Relaxed structures from a DFT study of MeNH2 adsorbed on bare CoSi2(111), ending in a Si-Co-Si trilayer

They can include metastable forms and reference structures, such as a clean host or a free molecule. Learned potentials proposed many of the starting structures, and made any amorphous part.

A slab (CCo27H5NSi54), relaxed in r2SCAN+rVV10 with the first 27 atoms held:
88
Lattice="11.2586 0 0 -5.6293 9.7502 0 0 0 25" pbc="T T F"
Si 0 0 5
Si 3.753 0 5
Si 7.506 0 5
Si -1.876 3.25 5
Si 1.876 3.25 5
Si 5.629 3.25 5
Si -3.753 6.5 5
Si 0 6.5 5
Si 3.753 6.5 5
Co 0 2.167 5.766
Co 3.753 2.167 5.766
Co 7.506 2.167 5.766
Co -1.876 5.417 5.766
Co 1.876 5.417 5.766
Co 5.629 5.417 5.766
Co -3.753 8.667 5.766
Co 0 8.667 5.766
Co 3.753 8.667 5.766
Si 1.876 1.083 6.532
Si 5.629 1.083 6.532
Si 9.382 1.083 6.532
Si 0 4.333 6.532
Si 3.753 4.333 6.532
Si 7.506 4.333 6.532
Si -1.876 7.583 6.532
Si 1.876 7.583 6.532
Si 5.629 7.583 6.532
Si 0.007 2.162 8.048
Si 3.769 2.168 8.043
Si 7.499 2.166 8.041
Si -1.88 5.422 8.041
Si 1.891 5.424 8.041
Si 5.629 5.416 8.031
Si -3.746 8.652 8.043
Si 0.006 8.663 8.04
Si 3.754 8.65 8.041
Co 1.889 1.075 8.845
Co 9.381 1.074 8.843
Co 0.007 4.338 8.843
Co 3.767 4.338 8.836
Co 7.495 4.339 8.832
Co 5.632 7.568 8.836
Co 5.637 1.077 8.855
Co -1.867 7.58 8.854
Co 1.879 7.582 8.858
Si 5.631 3.246 9.638
Si 1.887 3.251 9.581
Si 9.379 3.251 9.551
Si -3.749 6.5 9.638
Si 3.757 6.497 9.646
Si -1.862 9.741 9.645
Si 5.634 9.74 9.58
Si 0.006 6.505 9.652
Si 1.875 9.741 9.652
Si 1.911 1.063 11.148
Si 5.643 1.075 11.149
Si 9.38 1.066 11.148
Si 0.013 4.343 11.148
Si 3.776 4.339 11.126
Si 7.485 4.345 11.12
Si -1.863 7.575 11.149
Si 5.636 7.559 11.126
Si 1.887 7.577 11.152
Co 9.371 3.256 11.811
Co 1.893 3.244 11.856
Co 5.633 3.252 11.938
Co 3.765 6.493 11.948
Co 7.507 6.495 11.938
Co -5.616 9.738 11.854
Co 0.011 6.491 11.961
Co -1.86 9.74 11.951
Co 1.889 9.744 11.963
Si 0.003 2.163 12.488
Si 3.756 2.17 12.561
Si 7.513 2.179 12.553
Si -1.884 5.403 12.553
Si 1.893 5.398 12.575
Si 5.634 5.414 12.61
Si -3.755 8.662 12.561
Si 0.009 8.661 12.608
Si 3.777 8.661 12.575
N -0.23 2.295 14.41
H 10.113 1.884 14.6
H -0.324 3.295 14.599
H 0.864 0.623 15.047
H 1.77 2.147 15.029
C 0.815 1.686 15.274
H 0.574 1.841 16.325

A slab (CCo27H5NSi54), relaxed in rev-vdW-DF2 with the first 27 atoms held:
88
Lattice="11.3464 0 0 -5.6732 9.8263 0 0 0 25.195" pbc="T T F"
Si 0 0 5.039
Si 3.782 0 5.039
Si 7.564 0 5.039
Si -1.891 3.275 5.039
Si 1.891 3.275 5.039
Si 5.673 3.275 5.039
Si -3.782 6.551 5.039
Si 0 6.551 5.039
Si 3.782 6.551 5.039
Co 0 2.184 5.811
Co 3.782 2.184 5.811
Co 7.565 2.184 5.811
Co -1.891 5.459 5.811
Co 1.891 5.459 5.811
Co 5.673 5.459 5.811
Co -3.782 8.735 5.811
Co 0 8.735 5.811
Co 3.782 8.735 5.811
Si 1.891 1.091 6.583
Si 5.673 1.091 6.583
Si 9.455 1.091 6.583
Si 0 4.367 6.583
Si 3.782 4.367 6.583
Si 7.564 4.367 6.583
Si -1.891 7.642 6.583
Si 1.891 7.642 6.583
Si 5.673 7.642 6.583
Si 0.007 2.179 8.113
Si 3.799 2.186 8.104
Si 7.555 2.185 8.103
Si -1.897 5.465 8.103
Si 1.906 5.467 8.103
Si 5.671 5.46 8.09
Si -3.776 8.717 8.104
Si 0.005 8.731 8.103
Si 3.782 8.717 8.103
Co 1.906 1.083 8.915
Co 5.681 1.086 8.928
Co 9.452 1.081 8.913
Co 0.007 4.375 8.913
Co 3.797 4.373 8.908
Co 7.549 4.375 8.904
Co -1.883 7.638 8.928
Co 1.894 7.641 8.931
Co 5.675 7.625 8.908
Si 9.451 3.277 9.63
Si 1.902 3.276 9.663
Si 5.674 3.272 9.728
Si 3.786 6.548 9.735
Si -3.779 6.551 9.727
Si 0.006 6.558 9.739
Si -1.875 9.816 9.732
Si 1.888 9.817 9.739
Si 5.678 9.815 9.662
Si 1.93 1.069 11.236
Si 5.686 1.085 11.243
Si 9.448 1.073 11.237
Si 0.012 4.382 11.237
Si 3.804 4.373 11.219
Si 7.541 4.38 11.213
Si -1.879 7.634 11.243
Si 1.901 7.636 11.246
Si 5.678 7.62 11.219
Co 9.442 3.283 11.905
Co 1.905 3.268 11.954
Co 5.675 3.277 12.045
Co 7.564 6.547 12.045
Co -5.661 9.817 11.953
Co 0.011 6.544 12.066
Co 3.792 6.544 12.054
Co -1.873 9.815 12.056
Co 1.902 9.82 12.066
Si -0.001 2.183 12.594
Si 3.781 2.187 12.699
Si 7.571 2.196 12.687
Si -1.899 5.446 12.687
Si 1.905 5.439 12.71
Si 5.676 5.457 12.744
Si -3.786 8.733 12.697
Si 0.008 8.729 12.748
Si 3.806 8.731 12.709
N -0.235 2.322 14.545
H 10.179 1.923 14.734
H -0.311 3.333 14.735
H 0.837 0.619 15.171
H 1.773 2.141 15.159
C 0.804 1.69 15.405
H 0.57 1.844 16.466

A slab (CCo27H5NSi54), relaxed in vdW-DF2 with the first 27 atoms held:
88
Lattice="11.6053 0 0 -5.8027 10.0505 0 0 0 25.77" pbc="T T F"
Si 0 0 5.154
Si 3.869 0 5.154
Si 7.737 0 5.154
Si -1.934 3.35 5.154
Si 1.934 3.35 5.154
Si 5.802 3.35 5.154
Si -3.869 6.7 5.154
Si 0 6.7 5.154
Si 3.869 6.7 5.154
Co 0 2.234 5.944
Co 3.869 2.234 5.944
Co 7.737 2.234 5.944
Co -1.934 5.584 5.944
Co 1.934 5.584 5.944
Co 5.802 5.584 5.944
Co -3.869 8.934 5.944
Co 0 8.934 5.944
Co 3.869 8.934 5.944
Si 1.934 1.116 6.733
Si 5.802 1.116 6.733
Si 9.671 1.116 6.733
Si 0 4.466 6.733
Si 3.869 4.466 6.733
Si 7.737 4.466 6.733
Si -1.934 7.817 6.733
Si 1.934 7.817 6.733
Si 5.802 7.817 6.733
Si 0.011 2.227 8.3
Si 3.889 2.241 8.285
Si 7.73 2.24 8.284
Si -1.942 5.588 8.284
Si 1.957 5.59 8.284
Si 5.802 5.586 8.265
Si -3.863 8.913 8.285
Si 0.007 8.931 8.284
Si 3.874 8.912 8.284
Co 1.954 1.105 9.121
Co 5.812 1.114 9.137
Co 9.669 1.103 9.119
Co 0.01 4.476 9.118
Co 3.89 4.476 9.115
Co 7.718 4.479 9.11
Co -1.926 7.811 9.137
Co 1.941 7.814 9.139
Co 5.807 7.797 9.116
Si 9.667 3.353 9.839
Si 1.949 3.352 9.881
Si -5.796 10.039 9.887
Si 5.806 3.349 9.968
Si -3.865 6.701 9.969
Si 0.009 6.709 9.972
Si 3.876 6.698 9.976
Si -1.913 10.039 9.969
Si 1.931 10.04 9.972
Si 1.991 1.086 11.502
Si 5.822 1.11 11.511
Si 9.661 1.091 11.507
Si 0.019 4.489 11.507
Si 3.896 4.473 11.486
Si 7.715 4.482 11.48
Si -1.918 7.806 11.511
Si 1.95 7.809 11.513
Si 5.813 7.797 11.487
Co 1.952 3.339 12.218
Co 9.664 3.356 12.159
Co -5.783 10.048 12.227
Co 5.809 3.352 12.331
Co -3.866 6.699 12.331
Co 0.017 6.695 12.344
Co 3.884 6.695 12.34
Co -1.905 10.035 12.339
Co 1.948 10.04 12.344
Si 0.001 2.238 12.878
Si 3.869 2.234 13.016
Si 7.748 2.243 13.001
Si -1.937 5.572 13.001
Si 1.95 5.563 13.026
Si -3.868 8.938 13.02
Si 3.896 8.935 13.029
Si 5.809 5.582 13.065
Si 0.013 8.927 13.072
N -0.231 2.403 14.91
H -1.147 1.996 15.119
H -0.317 3.407 15.096
H 0.883 0.73 15.579
H 1.783 2.262 15.552
C 0.83 1.795 15.795
H 0.587 1.957 16.844

A slab (CCo27H5NSi54), relaxed in RPBE with the first 27 atoms held:
88
Lattice="11.4353 0 0 -5.7177 9.9033 0 0 0 25.3925" pbc="T T F"
Si 0 0 5.079
Si 3.812 0 5.079
Si 7.624 0 5.079
Si -1.905 3.301 5.079
Si 1.905 3.301 5.079
Si 5.717 3.301 5.079
Si -3.812 6.602 5.079
Si 0 6.602 5.079
Si 3.812 6.602 5.079
Co 0 2.201 5.856
Co 3.812 2.201 5.856
Co 7.624 2.201 5.856
Co -1.906 5.502 5.856
Co 1.905 5.502 5.856
Co 5.717 5.502 5.856
Co -3.812 8.803 5.856
Co 0 8.803 5.856
Co 3.812 8.803 5.856
Si 1.905 1.1 6.635
Si 5.717 1.1 6.635
Si 9.529 1.1 6.635
Si 0 4.401 6.635
Si 3.812 4.401 6.635
Si 7.624 4.401 6.635
Si -1.906 7.702 6.635
Si 1.905 7.702 6.635
Si 5.717 7.702 6.635
Si 0.007 2.196 8.176
Si 3.828 2.204 8.168
Si 7.616 2.203 8.166
Si -1.911 5.507 8.166
Si 1.921 5.509 8.166
Si 5.716 5.503 8.155
Si -3.807 8.788 8.167
Si 0.005 8.8 8.166
Si 3.813 8.787 8.166
Co 1.92 1.092 8.984
Co 5.725 1.095 8.995
Co 9.528 1.09 8.982
Co 0.008 4.408 8.982
Co 3.826 4.407 8.977
Co 7.61 4.409 8.973
Co -1.898 7.699 8.995
Co 1.909 7.701 8.997
Co 5.72 7.687 8.977
Si 1.917 3.301 9.738
Si 9.526 3.303 9.705
Si -5.712 9.893 9.739
Si 5.719 3.298 9.797
Si -3.808 6.602 9.797
Si 0.007 6.608 9.806
Si 3.817 6.6 9.804
Si -1.89 9.894 9.801
Si 1.904 9.895 9.806
Si 1.942 1.08 11.321
Si 5.73 1.094 11.326
Si 9.526 1.084 11.324
Si 0.013 4.414 11.324
Si 3.832 4.406 11.306
Si 7.604 4.413 11.3
Si -1.894 7.696 11.326
Si 1.916 7.697 11.329
Si 5.724 7.684 11.306
Co 9.523 3.305 12.002
Co 1.915 3.293 12.052
Co 5.721 3.303 12.133
Co 3.823 6.597 12.141
Co 7.623 6.599 12.133
Co -5.705 9.9 12.052
Co -1.889 9.894 12.142
Co 0.011 6.596 12.151
Co 1.917 9.898 12.151
Si 0.001 2.201 12.711
Si 3.812 2.205 12.766
Si 7.631 2.213 12.754
Si -1.913 5.49 12.753
Si 1.92 5.486 12.775
Si 5.722 5.5 12.811
Si -3.815 8.802 12.766
Si 0.009 8.798 12.811
Si 3.834 8.8 12.776
N -0.26 2.347 14.707
H 10.258 1.918 14.876
H -0.381 3.352 14.881
H 0.859 0.699 15.422
H 1.73 2.257 15.426
C 0.77 1.77 15.63
H 0.479 1.931 16.676
